Relaxed point defects in CdAgGaTe3 (I-42d)

Each is one defect in a periodic cell, named by the atoms that it adds and removes. Nearby atoms may have rearranged, and its site needn't be the most stable one. Unless it was free, the lattice is the bulk crystal's, which may come from another functional.

One interstitial Te atom (Ag16Cd16Ga16Te49, charge -1, atomic moments summing to 0.6 μB), loosely relaxed in r2SCAN+rVV10:
97
Lattice="0 12.7714 0 12.7714 6.3857 0 3.1929 -3.1929 -18.5855" pbc="T T T"
Cd 3.219 -3.133 -18.566
Cd 9.564 3.027 -18.581
Cd 3.252 3.121 -18.583
Cd 6.52 -0.019 -18.524
Cd 6.376 6.35 -18.49
Cd 12.747 6.32 -18.515
Cd 13.214 12.85 -18.229
Te 4.945 1.681 -16.886
Te 7.967 4.66 -16.891
Te 4.81 8.071 -16.874
Te 11.268 8.075 -16.885
Te 14.381 4.768 -16.846
Te 7.888 10.955 -16.833
Te 11.376 1.86 -16.75
Te 14.525 10.957 -16.71
Ag 9.596 12.8 -15.597
Ag 9.563 6.413 -15.467
Ag 3.245 0.077 -15.436
Ga 6.423 3.213 -15.344
Ag 3.232 6.456 -15.332
Ga 6.291 9.594 -15.318
Ga 12.773 9.571 -15.335
Ga 12.797 3.388 -15.241
Te 11.247 11.228 -13.968
Te 7.938 1.56 -13.945
Te 4.9 4.799 -13.872
Te 7.875 7.987 -13.922
Te 14.299 7.984 -13.873
Te 14.298 14.432 -13.871
Te 11.218 4.916 -13.809
Te 4.807 11.209 -13.842
Ag 9.541 9.645 -12.462
Ga 12.765 12.809 -12.481
Ga 6.384 0.029 -12.444
Ag 3.205 3.205 -12.374
Ag 9.576 3.177 -12.408
Ga 6.421 6.387 -12.421
Ga 12.757 6.459 -12.382
Ag 3.161 9.61 -12.306
Te 11.167 7.973 -10.969
Te 14.304 11.305 -10.981
Te 4.858 1.529 -10.919
Te 7.906 4.823 -10.931
Te 14.261 4.909 -10.887
Te 4.887 7.927 -10.945
Te 7.916 11.289 -10.938
Te 11.225 14.279 -10.934
Cd 12.69 9.677 -9.362
Cd 3.204 0.004 -9.255
Cd 9.601 6.345 -9.338
Cd 3.208 6.42 -9.326
Cd 6.404 9.597 -9.252
Cd 12.739 15.963 -9.252
Cd 6.36 3.202 -9.207
Cd 9.545 12.803 -9.245
Te 1.55 1.683 -7.75
Te 8.066 7.954 -7.68
Te 4.622 4.746 -7.625
Te 11.056 4.723 -7.602
Te 1.707 8.061 -7.639
Te 4.721 11.131 -7.588
Te 11.019 11.083 -7.609
Te 8.053 14.442 -7.544
Ag 12.701 12.823 -6.283
Ga 2.963 3.25 -6.215
Ag 12.799 6.348 -6.214
Ag 6.362 6.363 -6.186
Ga 9.616 9.398 -6.116
Ga 3.202 9.585 -6.098
Ag 6.345 12.822 -6.056
Ga 9.524 3.249 -6.041
Te 4.517 1.755 -4.824
Te 1.44 4.763 -4.688
Te 4.779 8.049 -4.65
Te 8 10.94 -4.742
Te 11.252 14.551 -4.689
Te 7.93 4.748 -4.587
Te 11.237 7.952 -4.6
Te 1.627 11.125 -4.642
Ag 9.989 12.519 -3.382
Ga 6.256 3.132 -3.285
Ag 3.053 6.44 -3.191
Ga 12.811 9.514 -3.159
Ga 12.797 16.03 -3.156
Ag 9.519 6.421 -3.054
Ga 6.357 9.573 -3.148
Ag 3.251 12.763 -3.109
Te 7.488 13.643 -2.888
Te 4.744 4.778 -1.789
Te 1.595 1.664 -1.635
Te 7.836 8.034 -1.597
Te 1.475 8.077 -1.633
Te 11.3 11 -1.594
Te 4.832 11.073 -1.595
Te 11.274 17.552 -1.641
Te 7.455 15.425 -0.354
Cd 6.494 12.769 -0.05

One interstitial Ag atom (Ag17Cd16Ga16Te48, charge +1), relaxed in r2SCAN+rVV10:
97
Lattice="0 12.7714 0 12.7714 6.3857 0 3.1929 -3.1929 -18.5855" pbc="T T T"
Cd 3.196 3.188 -18.577
Cd 6.406 6.389 -18.569
Cd 12.762 6.382 -18.568
Cd 3.196 9.58 -18.573
Ag 9.547 12.769 -18.444
Te 4.864 1.693 -16.907
Te 11.334 1.757 -16.91
Te 7.925 4.69 -16.908
Te 14.309 4.704 -16.903
Te 4.85 8.059 -16.905
Te 11.24 8.082 -16.909
Te 7.827 10.991 -16.901
Te 14.304 11.072 -16.905
Ag 9.583 12.764 -15.595
Ag 3.188 0.016 -15.483
Ag 3.198 6.368 -15.479
Ag 9.58 6.389 -15.488
Ga 6.4 3.185 -15.376
Ga 12.763 9.584 -15.374
Ga 12.841 3.256 -15.277
Ga 6.306 9.501 -15.267
Te 7.937 1.564 -13.968
Te 11.225 11.201 -13.964
Te 4.87 4.783 -13.936
Te 11.237 4.817 -13.908
Te 7.923 7.952 -13.903
Te 14.294 7.987 -13.935
Te 4.836 11.198 -13.912
Te 14.324 14.346 -13.912
Ga 6.405 0.002 -12.472
Ga 6.387 6.358 -12.451
Ga 12.774 6.409 -12.455
Ga 12.759 12.767 -12.472
Ag 3.196 3.194 -12.404
Ag 9.568 3.175 -12.414
Ag 3.196 9.579 -12.374
Ag 9.586 9.599 -12.408
Te 4.863 1.511 -10.973
Te 7.928 4.858 -10.954
Te 14.301 4.884 -10.955
Te 4.859 7.883 -10.955
Te 11.229 7.911 -10.958
Te 7.921 11.26 -10.958
Te 14.296 11.256 -10.972
Te 11.236 14.282 -10.963
Cd 3.206 0.002 -9.297
Cd 6.38 3.189 -9.289
Cd 3.176 6.387 -9.298
Cd 9.576 6.39 -9.293
Cd 6.382 9.579 -9.293
Cd 12.765 9.586 -9.288
Cd 9.583 12.769 -9.29
Cd 12.772 15.963 -9.293
Te 1.687 1.661 -7.633
Te 4.691 4.726 -7.631
Te 11.088 4.727 -7.628
Te 1.678 8.043 -7.617
Te 8.076 8.058 -7.624
Te 4.692 11.099 -7.622
Te 11.09 11.119 -7.612
Te 8.072 14.431 -7.624
Ag 6.381 6.389 -6.213
Ag 12.774 6.387 -6.198
Ag 6.383 12.765 -6.208
Ag 12.771 12.773 -6.171
Ga 3.189 3.192 -6.123
Ga 3.188 9.57 -6.104
Ga 9.582 9.585 -6.105
Ga 9.584 15.963 -6.124
Te 4.779 1.647 -4.673
Te 7.997 4.742 -4.678
Te 4.804 8.046 -4.654
Te 11.183 8.055 -4.659
Te 1.594 11.103 -4.657
Te 7.97 11.109 -4.654
Te 1.601 4.71 -4.643
Te 11.172 14.446 -4.641
Ga 6.39 3.195 -3.295
Ag 3.107 6.474 -3.158
Ga 6.388 9.578 -3.199
Ga 12.772 9.57 -3.198
Ag 9.648 12.695 -3.152
Ga 12.774 15.975 -3.198
Ag 9.584 6.398 -3.126
Ag 3.187 12.763 -3.123
Te 1.505 1.641 -1.687
Te 4.857 4.744 -1.737
Te 7.91 8.057 -1.689
Te 4.867 11.102 -1.691
Te 7.917 14.427 -1.724
Te 11.274 17.523 -1.69
Te 1.485 8.081 -1.635
Te 11.284 11.081 -1.642
Cd 3.133 3.18 0
Cd 6.403 6.432 -0.009
Cd 6.376 12.721 -0.01
Cd 9.664 15.972 -0.004

One interstitial Cd atom (Ag16Cd17Ga16Te48, charge +2), relaxed in r2SCAN+rVV10:
97
Lattice="0 12.7714 0 12.7714 6.3857 0 3.1929 -3.1929 -18.5855" pbc="T T T"
Cd 12.786 6.213 -18.568
Cd 9.411 9.596 -18.563
Cd 12.739 12.959 -18.577
Cd 3.338 3.2 -18.547
Te 7.869 4.669 -16.956
Te 4.886 8.118 -16.958
Te 4.873 1.654 -16.86
Te 11.187 1.728 -16.869
Te 14.342 4.673 -16.862
Te 11.227 8.061 -16.874
Te 7.884 11.138 -16.869
Te 14.295 11.123 -16.863
Ag 3.198 -0.005 -15.432
Ga 6.391 3.19 -15.358
Ga 12.764 3.197 -15.365
Ag 9.457 6.293 -15.425
Ag 3.316 6.493 -15.416
Ga 6.368 9.6 -15.367
Ag 9.558 12.794 -15.436
Ga 12.757 9.586 -15.229
Te 14.273 14.333 -13.95
Te 7.912 1.614 -13.896
Te 4.857 4.785 -13.924
Te 11.261 4.836 -13.949
Te 7.909 8.005 -13.938
Te 14.316 7.972 -13.888
Te 4.853 11.176 -13.901
Te 11.207 11.204 -13.886
Ga 6.384 0.007 -12.452
Ga 6.387 6.4 -12.471
Ag 3.193 3.212 -12.364
Ag 9.597 3.242 -12.41
Ga 12.769 6.391 -12.423
Ag 3.169 9.545 -12.418
Ag 9.563 9.573 -12.364
Ga 12.761 12.782 -12.426
Te 4.842 1.507 -10.953
Te 7.92 4.895 -10.965
Te 14.308 4.854 -10.963
Te 4.847 7.901 -10.967
Te 11.226 14.313 -10.959
Te 11.22 7.889 -10.938
Te 7.911 11.268 -10.946
Te 14.299 11.272 -10.941
Cd 3.193 -0.019 -9.293
Cd 6.387 3.201 -9.314
Cd 3.188 6.408 -9.284
Cd 9.559 6.386 -9.258
Cd 6.369 9.587 -9.292
Cd 12.757 9.583 -9.293
Cd 9.578 12.786 -9.299
Cd 12.77 15.969 -9.276
Te 1.67 1.65 -7.643
Te 4.708 4.734 -7.644
Te 11.07 4.704 -7.606
Te 1.678 8.053 -7.606
Te 8.063 8.079 -7.608
Te 4.701 11.113 -7.605
Te 11.088 11.131 -7.627
Te 8.055 14.432 -7.631
Ga 3.192 3.191 -6.171
Ag 6.367 6.408 -6.204
Ag 12.764 6.374 -6.203
Ag 6.416 12.749 -6.183
Ag 12.732 12.809 -6.181
Ga 3.189 9.584 -6.104
Ga 9.575 9.619 -6.118
Ga 9.565 15.932 -6.11
Te 4.765 1.648 -4.695
Te 1.612 4.739 -4.703
Te 7.989 4.746 -4.679
Te 11.149 8.039 -4.68
Te 4.79 8.061 -4.644
Te 1.579 11.103 -4.649
Te 8.015 11.138 -4.602
Te 11.132 14.411 -4.597
Ga 6.283 3.289 -3.35
Ga 12.867 9.488 -3.357
Ga 6.389 9.593 -3.219
Ga 12.758 15.96 -3.215
Ag 3.181 6.391 -3.124
Ag 9.565 6.393 -3.108
Ag 3.182 12.771 -3.124
Ag 9.576 12.769 -2.956
Te 1.512 1.671 -1.688
Te 4.862 4.727 -1.691
Te 7.871 8.042 -1.691
Te 1.507 8.061 -1.692
Te 4.865 11.103 -1.696
Te 11.271 17.517 -1.694
Te 11.372 11.002 -1.62
Te 7.783 14.543 -1.629
Cd 9.588 12.776 -0.159
Cd 3.183 3.205 -0.013
Cd 6.37 6.387 -0.022
Cd 12.764 6.401 -0.023
Cd 3.185 9.585 -0.014

One interstitial Cd atom (Ag16Cd17Ga16Te48, charge +1, atomic moments summing to 0.6 μB), relaxed in r2SCAN+rVV10:
97
Lattice="0 12.7714 0 12.7714 6.3857 0 3.1929 -3.1929 -18.5855" pbc="T T T"
Cd 3.259 3.183 -18.564
Cd 12.786 6.304 -18.572
Cd 9.502 9.601 -18.571
Cd 12.749 12.855 -18.567
Te 4.853 1.662 -16.879
Te 11.208 1.711 -16.892
Te 7.881 4.674 -16.943
Te 14.327 4.686 -16.892
Te 4.881 8.107 -16.944
Te 7.91 11.122 -16.884
Te 11.189 8.027 -16.802
Te 14.351 11.138 -16.783
Ag 3.185 -0.004 -15.446
Ga 6.381 3.189 -15.377
Ga 12.766 3.199 -15.385
Ag 9.446 6.288 -15.381
Ag 3.32 6.502 -15.369
Ga 6.377 9.601 -15.382
Ag 9.567 12.794 -15.446
Ga 12.763 9.582 -15.253
Te 7.908 1.613 -13.915
Te 4.873 4.781 -13.902
Te 11.261 4.808 -13.933
Te 7.893 8.01 -13.917
Te 14.313 7.969 -13.886
Te 4.856 11.181 -13.919
Te 11.216 11.201 -13.894
Te 14.27 14.364 -13.93
Ga 6.385 0.008 -12.466
Ga 6.388 6.397 -12.454
Ag 3.192 3.208 -12.364
Ag 9.586 3.224 -12.403
Ga 12.766 6.386 -12.43
Ag 3.18 9.569 -12.409
Ag 9.565 9.583 -12.369
Ga 12.762 12.782 -12.439
Te 4.849 1.506 -10.955
Te 7.93 4.896 -10.955
Te 14.305 4.863 -10.953
Te 4.84 7.901 -10.961
Te 11.225 14.3 -10.958
Te 11.214 7.887 -10.947
Te 7.91 11.276 -10.948
Te 14.295 11.274 -10.946
Cd 3.193 -0.008 -9.288
Cd 6.397 3.196 -9.313
Cd 3.183 6.406 -9.281
Cd 6.365 9.592 -9.294
Cd 12.745 9.586 -9.302
Cd 9.575 12.785 -9.286
Cd 12.77 15.96 -9.281
Cd 9.566 6.39 -9.246
Te 1.656 1.656 -7.657
Te 4.711 4.729 -7.662
Te 11.075 4.7 -7.614
Te 1.675 8.05 -7.603
Te 8.062 8.084 -7.616
Te 4.698 11.119 -7.606
Te 11.082 11.123 -7.622
Te 8.056 14.434 -7.622
Ga 3.188 3.19 -6.185
Ag 6.356 6.416 -6.218
Ag 12.767 6.369 -6.206
Ag 6.402 12.763 -6.172
Ag 12.739 12.79 -6.171
Ga 3.188 9.586 -6.102
Ga 9.586 9.596 -6.102
Ga 9.553 15.958 -6.101
Te 4.75 1.672 -4.704
Te 1.626 4.719 -4.709
Te 7.971 4.768 -4.686
Te 11.167 8.023 -4.673
Te 4.786 8.061 -4.646
Te 1.584 11.104 -4.647
Te 8.002 11.123 -4.619
Te 11.14 14.43 -4.619
Ga 6.248 3.32 -3.309
Ga 12.899 9.47 -3.303
Ga 6.395 9.581 -3.208
Ga 12.747 15.972 -3.206
Ag 3.132 6.433 -3.138
Ag 9.567 6.388 -3.109
Ag 3.233 12.732 -3.139
Ag 9.576 12.772 -3.02
Te 1.576 1.608 -1.681
Te 4.799 4.793 -1.683
Te 7.892 8.05 -1.676
Te 1.475 8.073 -1.669
Te 11.378 10.997 -1.702
Te 4.897 11.098 -1.673
Te 7.771 14.559 -1.712
Te 11.248 17.504 -1.674
Cd 9.58 12.786 -0.167
Cd 3.19 3.202 -0.008
Cd 6.375 6.384 -0.024
Cd 12.769 6.396 -0.026
Cd 3.189 9.584 -0.015

One interstitial Ga atom (Ag16Cd16Ga17Te48, charge +3), relaxed in r2SCAN+rVV10:
97
Lattice="0 12.7714 0 12.7714 6.3857 0 3.1929 -3.1929 -18.5855" pbc="T T T"
Cd 6.132 -0.02 -18.581
Cd 6.4 6.385 -18.566
Cd 12.782 6.389 -18.551
Cd 13.057 12.794 -18.563
Cd 3.207 9.577 -18.53
Ga 9.594 12.752 -18.415
Te 11.356 1.781 -17.017
Te 7.811 10.977 -17.023
Te 4.829 1.71 -16.861
Te 7.9 4.708 -16.87
Te 14.275 4.668 -16.879
Te 4.899 8.085 -16.88
Te 11.268 8.056 -16.86
Te 14.349 11.05 -16.851
Ag 9.579 12.773 -15.779
Ag 3.155 0.004 -15.463
Ag 3.241 6.381 -15.455
Ag 9.576 6.383 -15.458
Ga 6.418 3.159 -15.338
Ga 12.756 9.598 -15.33
Ga 12.853 3.267 -15.186
Ga 6.316 9.492 -15.191
Te 7.985 1.511 -14.004
Te 11.186 11.252 -14.009
Te 4.888 4.77 -13.92
Te 11.226 4.818 -13.874
Te 7.941 7.95 -13.866
Te 14.283 7.987 -13.914
Te 4.849 11.211 -13.905
Te 14.331 14.331 -13.897
Ga 6.441 12.759 -12.452
Ga 12.735 12.773 -12.457
Ag 9.565 3.138 -12.415
Ag 3.205 3.187 -12.394
Ga 6.387 6.349 -12.42
Ga 12.773 6.412 -12.417
Ag 3.204 9.589 -12.368
Ag 9.606 9.639 -12.409
Te 4.883 1.502 -10.986
Te 7.942 4.837 -10.959
Te 11.223 7.93 -10.956
Te 14.272 11.234 -10.992
Te 14.309 4.883 -10.94
Te 4.837 7.869 -10.946
Te 7.935 11.249 -10.931
Te 11.237 14.285 -10.944
Cd 3.237 -0.011 -9.291
Cd 6.392 3.177 -9.294
Cd 3.132 6.371 -9.302
Cd 9.576 6.387 -9.301
Cd 6.38 9.551 -9.297
Cd 12.766 9.581 -9.269
Cd 9.608 12.755 -9.27
Cd 12.79 15.954 -9.278
Te 4.691 4.724 -7.657
Te 1.706 1.652 -7.639
Te 11.096 4.729 -7.636
Te 1.65 8.002 -7.578
Te 8.087 8.059 -7.621
Te 4.698 11.062 -7.614
Te 11.123 11.129 -7.577
Te 8.074 14.418 -7.625
Ag 6.379 6.379 -6.252
Ag 12.788 6.385 -6.218
Ag 6.378 12.753 -6.227
Ga 9.584 15.964 -6.156
Ga 3.203 3.194 -6.147
Ga 3.193 9.526 -6.101
Ga 9.588 9.593 -6.109
Ag 12.769 12.76 -6.061
Te 4.78 1.634 -4.681
Te 8.004 4.751 -4.698
Te 11.19 8.051 -4.68
Te 1.6 11.087 -4.683
Te 1.65 4.689 -4.59
Te 4.829 8.001 -4.637
Te 7.967 11.126 -4.646
Te 11.132 14.461 -4.595
Ga 6.407 3.185 -3.367
Ag 9.607 6.382 -3.155
Ga 6.401 9.568 -3.218
Ga 12.753 9.558 -3.204
Ag 3.181 12.747 -3.157
Ga 12.809 15.969 -3.204
Ag 3.165 6.431 -3.116
Ag 9.644 12.687 -3.134
Te 1.474 1.592 -1.721
Te 7.971 8.081 -1.725
Te 4.844 11.069 -1.728
Te 11.327 17.552 -1.714
Te 4.932 4.654 -1.601
Te 1.511 8.063 -1.639
Te 11.289 11.08 -1.628
Te 7.897 14.496 -1.604
Cd 0.012 6.388 0.001
Cd 6.408 6.61 -0.018
Cd 6.393 12.55 -0.018

One interstitial Ga atom (Ag16Cd16Ga17Te48, charge +2, atomic moments summing to 0.7 μB), relaxed in r2SCAN+rVV10:
97
Lattice="0 12.7714 0 12.7714 6.3857 0 3.1929 -3.1929 -18.5855" pbc="T T T"
Cd 6.224 -0.018 -18.58
Cd 3.205 3.19 -18.579
Cd 6.405 6.382 -18.562
Cd 12.775 6.385 -18.558
Cd 12.964 12.778 -18.575
Cd 3.203 9.573 -18.546
Ga 9.59 12.759 -18.403
Te 4.855 1.706 -16.876
Te 11.37 1.788 -16.945
Te 7.922 4.704 -16.88
Te 14.327 4.717 -16.893
Te 4.848 8.04 -16.892
Te 11.255 8.056 -16.873
Te 7.809 10.964 -16.949
Te 14.328 11.051 -16.872
Ag 9.587 12.767 -15.681
Ag 3.193 0.021 -15.448
Ga 6.416 3.177 -15.351
Ag 3.207 6.36 -15.444
Ag 9.58 6.386 -15.448
Ga 6.295 9.476 -15.251
Ga 12.762 9.581 -15.346
Ga 12.876 3.287 -15.247
Te 7.964 1.535 -13.986
Te 11.21 11.224 -13.987
Te 4.882 4.771 -13.916
Te 11.244 4.815 -13.886
Te 7.921 7.953 -13.88
Te 14.291 7.984 -13.911
Te 4.848 11.191 -13.9
Te 14.331 14.348 -13.896
Ga 6.431 12.755 -12.464
Ga 12.748 12.777 -12.465
Ag 9.572 3.15 -12.417
Ag 3.206 3.185 -12.388
Ga 6.39 6.351 -12.428
Ga 12.773 6.408 -12.424
Ag 3.205 9.583 -12.358
Ag 9.599 9.617 -12.413
Te 4.885 1.5 -10.981
Te 7.941 4.839 -10.957
Te 11.226 7.924 -10.953
Te 14.282 11.244 -10.985
Te 14.306 4.881 -10.937
Te 4.851 7.869 -10.94
Te 7.935 11.249 -10.939
Te 11.236 14.281 -10.947
Cd 3.229 -0.004 -9.296
Cd 6.393 3.177 -9.289
Cd 3.15 6.373 -9.297
Cd 9.582 6.381 -9.299
Cd 6.387 9.559 -9.291
Cd 12.771 9.583 -9.275
Cd 9.599 12.757 -9.274
Cd 12.781 15.955 -9.277
Te 1.703 1.654 -7.636
Te 4.691 4.719 -7.645
Te 11.093 4.727 -7.624
Te 1.668 8.02 -7.592
Te 8.088 8.048 -7.622
Te 4.699 11.08 -7.618
Te 11.108 11.117 -7.589
Te 8.077 14.421 -7.62
Ag 6.383 6.374 -6.236
Ag 12.786 6.386 -6.207
Ag 6.379 12.76 -6.216
Ga 3.198 3.191 -6.13
Ga 3.194 9.551 -6.102
Ga 9.586 9.579 -6.105
Ag 12.772 12.764 -6.114
Ga 9.583 15.963 -6.134
Te 4.783 1.64 -4.672
Te 7.998 4.743 -4.683
Te 4.824 8.026 -4.654
Te 11.188 8.045 -4.666
Te 1.599 11.094 -4.668
Te 7.967 11.11 -4.655
Te 1.622 4.694 -4.616
Te 11.161 14.458 -4.62
Ga 6.401 3.187 -3.319
Ag 3.14 6.457 -3.154
Ga 6.395 9.571 -3.206
Ga 12.765 9.555 -3.197
Ag 9.655 12.68 -3.162
Ga 12.796 15.973 -3.196
Ag 9.594 6.384 -3.143
Ag 3.19 12.751 -3.142
Te 1.494 1.607 -1.7
Te 4.878 4.716 -1.683
Te 7.943 8.066 -1.706
Te 4.856 11.082 -1.706
Te 7.932 14.433 -1.683
Te 11.299 17.537 -1.7
Te 1.505 8.067 -1.64
Te 11.29 11.081 -1.637
Cd 6.406 6.524 -0.01
Cd 6.396 12.623 -0.014

Te in place of one Ag atom (Ag15Cd16Ga16Te49, charge +1), loosely relaxed in r2SCAN+rVV10:
96
Lattice="0 12.7714 0 12.7714 6.3857 0 3.1929 -3.1929 -18.5855" pbc="T T T"
Cd 15.951 9.559 -18.555
Te 11.219 1.66 -16.955
Te 7.88 4.684 -16.979
Te 11.245 8.063 -16.975
Te 4.842 1.625 -16.898
Te 14.279 4.638 -16.91
Te 4.786 8.014 -16.911
Te 7.904 11.064 -16.938
Te 14.309 11.102 -16.895
Ag 9.559 6.375 -15.59
Ag 3.089 -0.015 -15.489
Ga 6.437 9.442 -15.502
Ag 9.56 12.768 -15.512
Ga 12.742 3.115 -15.395
Ga 6.376 3.185 -15.44
Ag 3.027 6.49 -15.372
Ga 12.737 9.581 -15.449
Te 7.98 1.673 -13.972
Te 4.83 4.795 -14.019
Te 11.203 4.798 -14.021
Te 7.945 7.942 -13.966
Te 14.264 8.015 -13.956
Te 11.176 11.126 -13.985
Te 5.048 11.323 -14.041
Te 14.209 14.437 -13.788
Ga 6.484 6.233 -12.595
Ga 12.653 6.451 -12.593
Ga 12.704 12.717 -12.558
Ga 6.518 0.135 -12.437
Ag 3.21 3.211 -12.438
Ag 9.677 3.194 -12.395
Ag 9.545 9.567 -12.399
Te 3.854 10.037 -11.838
Te 4.846 1.528 -10.982
Te 7.962 4.803 -10.967
Te 11.199 7.909 -10.961
Te 14.268 11.24 -11.023
Te 7.934 11.275 -10.962
Te 11.209 14.201 -10.967
Te 14.1 5.04 -10.879
Te 5.189 7.671 -10.768
Cd 3.2 0.048 -9.274
Cd 6.363 3.191 -9.274
Cd 3.09 6.351 -9.322
Cd 9.562 6.379 -9.286
Cd 12.769 9.584 -9.291
Cd 12.685 15.88 -9.287
Cd 9.564 12.766 -9.235
Cd 6.493 9.683 -9.146
Te 1.675 1.683 -7.604
Te 4.667 4.743 -7.646
Te 11.072 4.713 -7.623
Te 8.116 8.036 -7.558
Te 1.686 8.06 -7.641
Te 4.662 11.124 -7.604
Te 11.086 11.095 -7.605
Te 8.044 14.437 -7.608
Ag 6.36 6.377 -6.199
Ag 12.761 6.38 -6.195
Ag 6.371 12.76 -6.173
Ag 12.774 12.782 -6.202
Ga 3.186 3.211 -6.091
Ga 3.185 9.571 -6.081
Ga 9.563 15.964 -6.093
Ga 9.613 9.573 -6.046
Te 4.784 1.673 -4.655
Te 7.964 4.726 -4.656
Te 1.573 11.091 -4.652
Te 11.166 14.427 -4.658
Te 1.588 4.736 -4.647
Te 4.788 8.044 -4.648
Te 11.199 8.036 -4.62
Te 7.978 11.105 -4.643
Ga 6.381 3.193 -3.202
Ga 6.382 9.577 -3.196
Ga 12.782 9.584 -3.186
Ga 12.753 15.948 -3.195
Ag 3.183 6.393 -3.107
Ag 9.571 6.373 -3.115
Ag 3.183 12.763 -3.144
Ag 9.586 12.759 -3.11
Te 1.514 1.648 -1.687
Te 4.866 4.718 -1.689
Te 1.475 8.02 -1.672
Te 7.892 8.042 -1.688
Te 4.857 11.108 -1.691
Te 11.266 11.103 -1.666
Te 7.896 14.435 -1.695
Te 11.256 17.487 -1.682
Cd 6.389 12.767 -0.051
Cd 3.187 3.185 -0.036
Cd 6.384 6.377 -0.036
Cd 12.768 6.386 -0.026
Cd 9.6 9.54 -0.016
Cd 3.155 9.578 -0.044
Cd 9.588 15.944 -0.016

Te in place of one Ga atom (Ag16Cd16Ga15Te49, charge +1), relaxed in r2SCAN+rVV10:
96
Lattice="0 12.7714 0 12.7714 6.3857 0 3.1929 -3.1929 -18.5855" pbc="T T T"
Cd 6.383 0.001 -18.553
Cd 9.579 3.195 -18.572
Cd 6.386 6.386 -18.567
Cd 15.959 15.961 -18.574
Cd 12.804 6.405 -18.539
Cd 12.732 12.746 -18.532
Te 4.849 1.701 -16.916
Te 11.228 1.696 -16.896
Te 7.916 4.698 -16.914
Te 14.312 4.692 -16.898
Te 4.858 8.078 -16.915
Te 11.235 8.078 -16.91
Te 7.917 11.073 -16.915
Te 14.308 11.078 -16.908
Ag 3.205 0 -15.49
Ag 3.194 6.391 -15.493
Ag 9.58 6.381 -15.487
Ag 9.572 12.763 -15.49
Ga 6.382 3.197 -15.396
Ga 12.77 3.194 -15.387
Ga 6.388 9.577 -15.39
Ga 12.773 9.575 -15.396
Te 7.911 1.592 -13.963
Te 4.861 4.802 -13.954
Te 14.299 7.97 -13.958
Te 11.25 11.181 -13.961
Te 14.302 14.362 -13.95
Te 11.245 4.794 -13.941
Te 7.918 7.976 -13.948
Te 4.861 11.18 -13.946
Ga 6.39 0.005 -12.507
Ga 6.392 6.383 -12.499
Ga 12.769 6.393 -12.499
Ga 12.773 12.77 -12.507
Ag 3.194 3.192 -12.447
Ag 9.556 3.204 -12.431
Ag 3.19 9.582 -12.429
Ag 9.607 9.567 -12.437
Te 4.874 1.54 -11.002
Te 7.918 4.884 -10.973
Te 14.31 4.881 -10.988
Te 4.845 7.892 -10.991
Te 11.239 7.887 -10.973
Te 14.282 11.227 -11.001
Te 7.953 11.272 -11.02
Te 11.206 14.263 -11.014
Cd 3.164 0.072 -9.372
Cd 3.228 6.305 -9.375
Cd 6.475 9.526 -9.402
Cd 12.676 16.017 -9.403
Cd 6.388 3.208 -9.307
Cd 9.58 6.385 -9.308
Cd 12.766 9.562 -9.305
Cd 9.577 12.766 -9.313
Te 1.488 7.881 -7.807
Te 4.901 11.276 -7.804
Te 8.11 14.466 -7.652
Te 1.688 1.663 -7.621
Te 4.698 4.722 -7.617
Te 11.092 4.737 -7.626
Te 8.067 8.037 -7.628
Te 11.053 11.077 -7.649
Ag 6.448 6.324 -6.209
Ag 12.707 6.456 -6.212
Ag 12.701 12.687 -6.162
Ag 6.457 12.862 -6.167
Ga 3.191 3.191 -6.1
Te 3.184 9.578 -6.112
Ga 9.558 9.575 -6.101
Ga 9.604 15.966 -6.1
Te 4.797 1.676 -4.644
Te 1.588 4.706 -4.644
Te 8.013 4.699 -4.63
Te 11.146 8.072 -4.625
Te 7.972 11.107 -4.649
Te 11.185 14.432 -4.645
Te 4.976 7.853 -4.458
Te 1.401 11.306 -4.458
Ga 6.403 3.183 -3.18
Ga 12.756 9.588 -3.175
Ag 9.579 6.382 -3.091
Ga 6.464 9.585 -3.113
Ag 9.575 12.768 -3.115
Ga 12.689 15.958 -3.112
Ag 3.152 6.314 -3.04
Ag 3.234 12.835 -3.044
Te 1.509 8.063 -1.673
Te 4.879 11.096 -1.671
Te 11.254 11.122 -1.669
Te 7.899 14.418 -1.668
Te 1.489 1.686 -1.646
Te 4.899 4.696 -1.645
Te 7.947 8.042 -1.615
Te 11.205 17.492 -1.609
Cd 6.382 12.767 -0.001
Cd 12.771 12.778 -0.005
